Relaxed crystal structures

Li3Ni5OF11 (P1), relaxed in r2SCAN+U:
{"group": "P1", "cell": {"a": 5.054, "b": 5.45, "c": 8.81, "alpha": 73.94, "beta": 89.49, "gamma": 63.09}, "sites": [["Li", "1a", 0, 0, 0], ["Li", "1a", 0.22, 0.5362, 0.7318], ["Li", "1a", 0.7556, 0.4941, 0.2419], ["Ni", "1a", 0.0596, 0.8701, 0.3501], ["Ni", "1a", 0.3021, 0.3921, 0.093], ["Ni", "1a", 0.5401, 0.9554, 0.5035], ["Ni", "1a", 0.5577, 0.8944, 0.8529], ["Ni", "1a", 0.8345, 0.3824, 0.5983], ["O", "1a", 0.9615, 0.6792, 0.5431], ["F", "1a", 0.0039, 0.6671, 0.8979], ["F", "1a", 0.0147, 0.6657, 0.2016], ["F", "1a", 0.0835, 0.1591, 0.1501], ["F", "1a", 0.0874, 0.1588, 0.4568], ["F", "1a", 0.1148, 0.1576, 0.803], ["F", "1a", 0.4816, 0.6635, 0.0487], ["F", "1a", 0.5117, 0.6603, 0.3958], ["F", "1a", 0.5146, 0.6728, 0.7113], ["F", "1a", 0.5734, 0.1649, 0.9622], ["F", "1a", 0.5856, 0.1689, 0.6491], ["F", "1a", 0.6016, 0.1789, 0.2934]]}

Cs16Ni7MnF48 (Fm-3m), relaxed in r2SCAN+U:
{"group": "Fm-3m", "cell": {"a": 17.804}, "sites": [["Mn", "4a", 0, 0, 0], ["Ni", "4b", 0.5, 0.5, 0.5], ["Ni", "24d", 0, 0.25, 0.25], ["Cs", "32f", 0.1254, 0.1254, 0.1254], ["Cs", "32f", 0.3751, 0.3751, 0.3751], ["F", "24e", 0.102, 0, 0], ["F", "24e", 0.3999, 0, 0], ["F", "48g", 0.1001, 0.25, 0.25], ["F", "96j", 0, 0.1499, 0.25]]}

Cs2NiF6 (Fm-3m), relaxed in HSE06:
{"group": "Fm-3m", "cell": {"a": 9.031}, "sites": [["Ni", "4a", 0, 0, 0], ["Cs", "8c", 0.25, 0.25, 0.25], ["F", "24e", 0.1962, 0, 0]]}

Cs3NiF7 (P4/mbm), relaxed in r2SCAN+U:
{"group": "P4/mbm", "cell": {"a": 8.278, "c": 6.198}, "sites": [["Ni", "2d", 0, 0.5, 0], ["Cs", "2a", 0, 0, 0], ["Cs", "4h", 0.1915, 0.6915, 0.5], ["F", "2b", 0, 0, 0.5], ["F", "4g", 0.1519, 0.6519, 0], ["F", "8k", 0.3927, 0.8927, 0.2038]]}

Cs23Ca3GdNi4F48 (Cm), relaxed in r2SCAN+U:
{"group": "Cm", "cell": {"a": 22.424, "b": 13.481, "c": 13.911, "beta": 125.5}, "sites": [["Cs", "2a", 0, 0, 0], ["Cs", "2a", 0.0003, 0, 0.557], ["Cs", "2a", 0.0813, 0, 0.3642], ["Cs", "2a", 0.2261, 0, 0.3029], ["Cs", "2a", 0.2462, 0, 0.7523], ["Cs", "2a", 0.4837, 0, 0.5216], ["Cs", "2a", 0.5024, 0, 0.9658], ["Cs", "2a", 0.6225, 0, 0.33], ["Cs", "2a", 0.6513, 0, 0.9015], ["Cs", "2a", 0.7337, 0, 0.7134], ["Cs", "2a", 0.7543, 0, 0.2433], ["Cs", "4b", 0.0092, 0.2661, 0.2989], ["Cs", "4b", 0.2055, 0.2138, 0.9697], ["Cs", "4b", 0.2478, 0.2347, 0.5259], ["Cs", "4b", 0.3389, 0.234, 0.3302], ["Cs", "4b", 0.3895, 0.2322, 0.9493], ["Cs", "4b", 0.4788, 0.2385, 0.7428], ["Ca", "2a", 0.365, 0, 0.6371], ["Ca", "4b", 0.1166, 0.2602, 0.1447], ["Gd", "2a", 0.3638, 0, 0.1368], ["Ni", "2a", 0.8703, 0, 0.1216], ["Ni", "2a", 0.8706, 0, 0.6412], ["Ni", "4b", 0.1141, 0.2516, 0.6319], ["F", "2a", 0.2415, 0, 0.534], ["F", "2a", 0.2476, 0, 0.9818], ["F", "2a", 0.3483, 0, 0.281], ["F", "2a", 0.3815, 0, 0.9955], ["F", "2a", 0.4815, 0, 0.2933], ["F", "2a", 0.4889, 0, 0.7395], ["F", "2a", 0.7732, 0, 0.5428], ["F", "2a", 0.8274, 0, 0.9664], ["F", "2a", 0.9136, 0, 0.2783], ["F", "2a", 0.968, 0, 0.7404], ["F", "4b", 0.0164, 0.2574, 0.5318], ["F", "4b", 0.0191, 0.2032, 0.9712], ["F", "4b", 0.0348, 0.3566, 0.1455], ["F", "4b", 0.1049, 0.1599, 0.7145], ["F", "4b", 0.1083, 0.1526, 0.2614], ["F", "4b", 0.113, 0.3473, 0.7191], ["F", "4b", 0.1151, 0.1552, 0.545], ["F", "4b", 0.1228, 0.3433, 0.5479], ["F", "4b", 0.1373, 0.3686, 0.0422], ["F", "4b", 0.199, 0.1613, 0.1542], ["F", "4b", 0.2091, 0.3351, 0.3121], ["F", "4b", 0.2115, 0.2456, 0.7323], ["F", "4b", 0.3083, 0.4065, 0.1035], ["F", "4b", 0.3609, 0.1655, 0.1364], ["F", "4b", 0.3626, 0.121, 0.5223], ["F", "4b", 0.3654, 0.4064, 0.7272], ["F", "4b", 0.3668, 0.1207, 0.7514], ["F", "4b", 0.3758, 0.4064, 0.5552], ["F", "4b", 0.4327, 0.4076, 0.1389]]}

Cs23Ba3GdNi4F48 (P1), relaxed in r2SCAN+U:
{"group": "P1", "cell": {"a": 13.419, "b": 13.435, "c": 13.677, "alpha": 118.79, "beta": 119.03, "gamma": 90.28}, "sites": [["Cs", "1a", 0, 0, 0], ["Cs", "1a", 0.0019, 0.5903, 0.4717], ["Cs", "1a", 0.0075, 0.6152, 0.0054], ["Cs", "1a", 0.0877, 0.3849, 0.6844], ["Cs", "1a", 0.0952, 0.3817, 0.1849], ["Cs", "1a", 0.1023, 0.9555, 0.7532], ["Cs", "1a", 0.3468, 0.6523, 0.6836], ["Cs", "1a", 0.3594, 0.6366, 0.1703], ["Cs", "1a", 0.3676, 0.2118, 0.734], ["Cs", "1a", 0.3711, 0.2081, 0.243], ["Cs", "1a", 0.4361, 0.9984, 0.4376], ["Cs", "1a", 0.4668, 0.995, 0.9304], ["Cs", "1a", 0.4815, 0.5874, 0.9527], ["Cs", "1a", 0.4904, 0.6059, 0.4763], ["Cs", "1a", 0.587, 0.3764, 0.1821], ["Cs", "1a", 0.5983, 0.3826, 0.6759], ["Cs", "1a", 0.6302, 0.9551, 0.2428], ["Cs", "1a", 0.6519, 0.9599, 0.7525], ["Cs", "1a", 0.8201, 0.6315, 0.1683], ["Cs", "1a", 0.8382, 0.6335, 0.6809], ["Cs", "1a", 0.8773, 0.208, 0.252], ["Cs", "1a", 0.8832, 0.2156, 0.7471], ["Cs", "1a", 0.9934, 0.9871, 0.4357], ["Ba", "1a", 0.2308, 0.2941, 0.9614], ["Ba", "1a", 0.7328, 0.2911, 0.4617], ["Ba", "1a", 0.7343, 0.2923, 0.9579], ["Gd", "1a", 0.7366, 0.8005, 0.4649], ["Ni", "1a", 0.2377, 0.3092, 0.4716], ["Ni", "1a", 0.241, 0.7872, 0.4758], ["Ni", "1a", 0.2415, 0.79, 0.9533], ["Ni", "1a", 0.7209, 0.7912, 0.9546], ["F", "1a", 0.0803, 0.1653, 0.9522], ["F", "1a", 0.0871, 0.7547, 0.3554], ["F", "1a", 0.1015, 0.7724, 0.9372], ["F", "1a", 0.1198, 0.4414, 0.9414], ["F", "1a", 0.1327, 0.1608, 0.7096], ["F", "1a", 0.1411, 0.2177, 0.4712], ["F", "1a", 0.1419, 0.4013, 0.4618], ["F", "1a", 0.1548, 0.2164, 0.2931], ["F", "1a", 0.1646, 0.7366, 0.7791], ["F", "1a", 0.2098, 0.8197, 0.5996], ["F", "1a", 0.2143, 0.6344, 0.4257], ["F", "1a", 0.2343, 0.6411, 0.9119], ["F", "1a", 0.25, 0.9388, 0.9953], ["F", "1a", 0.2679, 0.9391, 0.5268], ["F", "1a", 0.2741, 0.7528, 0.3539], ["F", "1a", 0.3207, 0.4037, 0.6511], ["F", "1a", 0.3202, 0.8428, 0.1267], ["F", "1a", 0.3308, 0.429, 0.2127], ["F", "1a", 0.334, 0.2188, 0.4824], ["F", "1a", 0.3352, 0.4026, 0.4735], ["F", "1a", 0.3524, 0.1602, 0.9984], ["F", "1a", 0.3807, 0.8061, 0.9668], ["F", "1a", 0.3909, 0.4214, 0.9823], ["F", "1a", 0.395, 0.8176, 0.598], ["F", "1a", 0.5587, 0.1523, 0.8973], ["F", "1a", 0.5638, 0.1472, 0.4127], ["F", "1a", 0.5699, 0.8205, 0.461], ["F", "1a", 0.5885, 0.8005, 0.9555], ["F", "1a", 0.5975, 0.4232, 0.4695], ["F", "1a", 0.6019, 0.4194, 0.9103], ["F", "1a", 0.6299, 0.7255, 0.2447], ["F", "1a", 0.6341, 0.7355, 0.7794], ["F", "1a", 0.6358, 0.1685, 0.2092], ["F", "1a", 0.6445, 0.1623, 0.7049], ["F", "1a", 0.6878, 0.6219, 0.4264], ["F", "1a", 0.6899, 0.6422, 0.9138], ["F", "1a", 0.7515, 0.9401, 0.9957], ["F", "1a", 0.7919, 0.9767, 0.5036], ["F", "1a", 0.8051, 0.8459, 0.1288], ["F", "1a", 0.8168, 0.4241, 0.2071], ["F", "1a", 0.8416, 0.868, 0.6841], ["F", "1a", 0.8431, 0.4254, 0.7181], ["F", "1a", 0.852, 0.7807, 0.952], ["F", "1a", 0.8673, 0.1658, 0.0116], ["F", "1a", 0.8733, 0.165, 0.45], ["F", "1a", 0.8936, 0.4386, 0.5043], ["F", "1a", 0.8985, 0.7772, 0.4594], ["F", "1a", 0.9032, 0.4427, 0.0176]]}

Cs23Ba3GdNi4F48 (P1), relaxed in r2SCAN+U:
{"group": "P1", "cell": {"a": 13.593, "b": 13.35, "c": 13.68, "alpha": 118.37, "beta": 119.58, "gamma": 90.48}, "sites": [["Cs", "1a", 0, 0, 0], ["Cs", "1a", -0.009, 0.5769, 0.4402], ["Cs", "1a", -0.0158, 0.6178, -0.0129], ["Cs", "1a", 0.0667, 0.3818, 0.6821], ["Cs", "1a", 0.085, 0.3801, 0.1567], ["Cs", "1a", 0.1025, 0.9414, 0.7176], ["Cs", "1a", 0.3187, 0.6431, 0.6706], ["Cs", "1a", 0.3392, 0.6356, 0.1751], ["Cs", "1a", 0.3644, 0.2028, 0.7527], ["Cs", "1a", 0.3765, 0.1944, 0.2066], ["Cs", "1a", 0.4215, 1.001, 0.4344], ["Cs", "1a", 0.4764, 0.9877, 0.9279], ["Cs", "1a", 0.4639, 0.5809, 0.9419], ["Cs", "1a", 0.4718, 0.5866, 0.4842], ["Cs", "1a", 0.5807, 0.4085, 0.1944], ["Cs", "1a", 0.5994, 0.3753, 0.6749], ["Cs", "1a", 0.599, 0.9465, 0.2442], ["Cs", "1a", 0.6519, 0.9459, 0.7358], ["Cs", "1a", 0.7989, 0.6385, 0.1569], ["Cs", "1a", 0.8415, 0.6357, 0.6488], ["Cs", "1a", 0.8449, 0.2108, 0.2227], ["Cs", "1a", 0.857, 0.1346, 0.6789], ["Cs", "1a", 0.9848, 0.9933, 0.4011], ["Ba", "1a", 0.2131, 0.2866, 0.9456], ["Ba", "1a", 0.7249, 0.2912, 0.455], ["Ba", "1a", 0.7279, 0.2895, 0.942], ["Ni", "1a", 0.7151, 0.785, 0.4351], ["Gd", "1a", 0.2275, 0.2994, 0.4593], ["Ni", "1a", 0.2259, 0.7929, 0.4562], ["Ni", "1a", 0.2287, 0.7868, 0.9412], ["Ni", "1a", 0.715, 0.7926, 0.9425], ["F", "1a", 0.0642, 0.132, 0.9093], ["F", "1a", 0.0712, 0.7672, 0.3943], ["F", "1a", 0.093, 0.7746, 0.931], ["F", "1a", 0.1091, 0.4429, 0.9547], ["F", "1a", 0.1035, 0.1518, 0.6891], ["F", "1a", 0.0669, 0.191, 0.4082], ["F", "1a", 0.1214, 0.414, 0.4065], ["F", "1a", 0.1865, 0.201, 0.2538], ["F", "1a", 0.1447, 0.723, 0.763], ["F", "1a", 0.26, 0.838, 0.6185], ["F", "1a", 0.2107, 0.6419, 0.4131], ["F", "1a", 0.2229, 0.6414, 0.9124], ["F", "1a", 0.2356, 0.9325, 0.9705], ["F", "1a", 0.2412, 0.9436, 0.5006], ["F", "1a", 0.1927, 0.7477, 0.2953], ["F", "1a", 0.2705, 0.4213, 0.6671], ["F", "1a", 0.3135, 0.8501, 0.1182], ["F", "1a", 0.3305, 0.4212, 0.2026], ["F", "1a", 0.3487, 0.2045, 0.5289], ["F", "1a", 0.3857, 0.4359, 0.5344], ["F", "1a", 0.339, 0.1477, 0.9436], ["F", "1a", 0.3647, 0.7987, 0.95], ["F", "1a", 0.3742, 0.4298, 0.9855], ["F", "1a", 0.3805, 0.8183, 0.5188], ["F", "1a", 0.5672, 0.1253, 0.8734], ["F", "1a", 0.5541, 0.1527, 0.4104], ["F", "1a", 0.6342, 0.8895, 0.454], ["F", "1a", 0.6502, 0.8191, 1.0354], ["F", "1a", 0.6067, 0.4353, 0.4372], ["F", "1a", 0.5901, 0.4165, 0.9067], ["F", "1a", 0.6147, 0.7065, 0.2558], ["F", "1a", 0.5742, 0.7653, 0.8003], ["F", "1a", 0.6103, 0.171, 0.2011], ["F", "1a", 0.6513, 0.1503, 0.693], ["F", "1a", 0.6214, 0.6936, 0.4375], ["F", "1a", 0.6773, 0.6383, 0.8849], ["F", "1a", 0.7523, 0.9473, 1.0009], ["F", "1a", 0.8094, 0.8763, 0.4325], ["F", "1a", 0.8551, 0.8202, 0.0837], ["F", "1a", 0.7894, 0.4176, 0.1857], ["F", "1a", 0.8158, 0.8639, 0.6143], ["F", "1a", 0.8373, 0.4441, 0.7051], ["F", "1a", 0.7786, 0.7659, 0.8484], ["F", "1a", 0.8631, 0.1638, -0.0056], ["F", "1a", 0.8343, 0.1369, 0.4522], ["F", "1a", 0.8824, 0.427, 0.4789], ["F", "1a", 0.7954, 0.6803, 0.4164], ["F", "1a", 0.89, 0.4679, 0.0331]]}
